Relaxed surfaces of Pt4ZnSi3 (R3)

Miller indices refer to the conventional cell with roughly a = 6.9 Å, c = 8.4 Å. A slab's termination, or an adsorbate's site, needn't be the most stable one. Unless it was free, the lattice is the bulk crystal's, which may come from another functional.

A (10-11) slab (12 Pt, 9 Si and 3 Zn atoms), relaxed in PBEsol with the first 8 atoms held:
24
Lattice="4.8411 0 0 -0.0396 4.8409 0 0 0 27.2193" pbc="T T F"
Si 1.552 3.144 11.951
Pt 0.786 0.792 12.096
Pt 3.878 3.133 12.785
Si 3.131 0.64 12.88
Si 0.615 1.557 14.447
Pt 1.43 3.89 14.443
Pt 3.102 1.456 15.213
Zn 3.907 3.939 15.269
Si 0.775 3.171 7.395
Pt 0.804 0.781 7.466
Pt 3.243 3.894 7.476
Si 3.224 1.489 7.833
Si 0.674 1.619 9.672
Pt 1.462 3.964 9.715
Zn 3.907 3.874 10.132
Pt 3.163 1.439 10.404
Si 1.554 3.1 16.843
Pt 0.75 0.758 16.903
Si 3.134 0.571 17.645
Pt 3.953 3.092 17.611
Pt 1.417 3.907 19.201
Si 0.587 1.484 19.482
Pt 3.015 1.5 19.82
Zn 3.843 3.978 20.151

A (10-11) slab (12 Pt, 9 Si and 3 Zn atoms), relaxed in PBEsol with the first 8 atoms held:
24
Lattice="4.8411 0 0 -0.0396 4.8409 0 0 0 27.1794" pbc="T T F"
Si 0.654 1.597 11.955
Pt 1.47 3.93 11.951
Pt 3.141 1.496 12.721
Zn 3.946 3.979 12.776
Si 1.552 3.144 14.299
Pt 0.786 0.792 14.445
Pt 3.878 3.133 15.134
Si 3.131 0.64 15.229
Si 0.769 1.667 7.261
Zn 3.771 3.691 7.255
Pt 1.353 4.061 7.316
Pt 3.253 1.258 7.987
Si 1.562 3.153 9.492
Pt 0.772 0.818 9.681
Pt 3.893 3.235 10.158
Si 3.163 0.704 10.388
Si 0.632 1.568 16.841
Pt 1.465 3.87 16.77
Pt 3.08 1.501 17.514
Zn 3.931 3.982 17.608
Pt 0.738 0.726 19.193
Si 1.515 3.153 19.344
Si 3.158 0.631 19.931
Pt 3.884 3.068 19.924

A (01-12) slab (16 Pt, 12 Si and 4 Zn atoms), relaxed in PBEsol with the first 12 atoms held:
32
Lattice="4.8411 0 0 0 6.8742 0 0 0 27.127" pbc="T T F"
Zn 3.986 0 11.578
Si 1.591 5.209 12.072
Si 0.654 2.325 12.727
Pt 3.917 4.614 12.657
Pt 3.141 1.714 13.199
Pt 0.786 0 13.928
Pt 1.47 3.984 14.367
Si 3.131 6.214 14.378
Zn 3.946 3.437 14.987
Si 1.552 1.772 15.481
Pt 3.878 1.177 16.066
Si 0.615 5.762 16.136
Pt 0.663 6.647 7.395
Zn 4.104 3.481 7.632
Si 3.07 6.17 7.671
Pt 1.663 4.068 7.858
Si 1.568 1.766 8.397
Pt 3.874 1.237 9.124
Si 0.621 5.637 9.49
Pt 3.188 4.977 9.992
Pt 0.749 3.351 10.547
Pt 1.519 0.56 10.887
Si 3.128 2.667 10.894
Pt 3.075 5.253 16.608
Pt 0.776 3.417 17.108
Si 3.091 2.9 17.614
Pt 1.379 0.503 17.817
Zn 3.882 0.014 18.741
Si 1.605 5.166 19.022
Pt 4.054 4.458 19.223
Si 0.458 2.269 19.484
Pt 2.837 2.048 19.747

A (11-23) slab (20 Pt, 15 Si and 5 Zn atoms), relaxed in PBEsol with the first 16 atoms held:
40
Lattice="4.8411 0 0 0.0396 10.8602 0 0 0 25.2505" pbc="T T F"
Pt 1.549 9.783 10.935
Si 0.694 4.389 11.015
Pt 3.181 3.66 11.272
Si 1.631 7.333 11.299
Pt 0.825 1.805 11.425
Zn 4.025 9.069 11.353
Si 3.171 1.037 11.646
Pt 3.957 6.584 11.667
Pt 1.51 5.449 13.092
Si 0.654 0.056 13.172
Pt 3.181 10.187 13.429
Si 1.591 3 13.457
Zn 3.986 4.736 13.51
Pt 0.825 8.332 13.583
Pt 3.917 2.251 13.825
Si 3.171 7.564 13.803
Pt 0.847 10.351 7.457
Si 3.188 9.82 7.677
Zn 4.088 2.774 8.713
Si 1.726 1.047 9.039
Pt 1.634 3.425 8.988
Si 0.766 8.569 8.959
Pt 3.221 7.838 9.112
Si 3.191 5.333 9.3
Pt 0.748 6.147 9.308
Pt 4.006 0.254 9.567
Pt 1.399 1.081 15.309
Si 0.616 6.549 15.294
Pt 0.802 4.036 15.544
Pt 3.105 5.859 15.568
Si 1.564 9.565 15.721
Si 3.15 3.395 15.847
Pt 3.963 8.698 15.881
Zn 3.876 0.357 16.01
Pt 1.547 7.618 17.182
Si 0.489 2.346 17.478
Pt 2.881 2.016 17.642
Pt 4.044 4.533 17.914
Si 1.618 5.179 17.905
Zn 4.02 7.071 17.873

A (2-1-13) slab (20 Pt, 15 Si and 5 Zn atoms), relaxed in PBEsol with the first 16 atoms held:
40
Lattice="4.8411 0 0 -0.0396 10.8602 0 0 0 25.9368" pbc="T T F"
Pt 3.917 6.511 10.928
Zn 3.986 1.791 11.353
Pt 0.786 9.055 11.425
Si 0.654 4.359 11.713
Si 3.131 8.57 12.06
Si 1.591 0.366 12.344
Pt 3.141 3.927 12.354
Pt 1.47 6.449 12.749
Pt 3.878 10.844 13.086
Zn 3.946 6.125 13.51
Pt 0.786 2.529 13.583
Si 0.615 8.692 13.871
Si 3.131 2.043 14.218
Si 1.552 4.699 14.502
Pt 3.102 8.26 14.511
Pt 1.43 10.782 14.907
Pt 0.64 0.455 7.501
Si 3.061 0.114 7.896
Si 1.407 2.632 8.205
Pt 1.643 8.93 8.63
Pt 3.769 2.425 8.693
Zn 4.085 8.214 8.789
Pt 0.698 4.705 9.346
Si 0.697 0.053 9.771
Si 3.056 4.419 9.844
Si 1.615 6.898 9.897
Pt 3.231 10.387 10.372
Pt 1.539 2.16 10.691
Pt 3.927 4.285 15.209
Pt 0.785 6.771 15.542
Zn 3.928 10.501 16.004
Si 0.538 2.018 16.168
Si 3.094 6.383 16.182
Pt 2.96 1.898 16.535
Si 1.6 9.01 16.791
Pt 1.299 4.22 17.021
Pt 4.048 8.34 17.258
Zn 3.753 3.894 17.91
Si 0.446 6.311 18.156
Pt 2.844 6.143 18.471
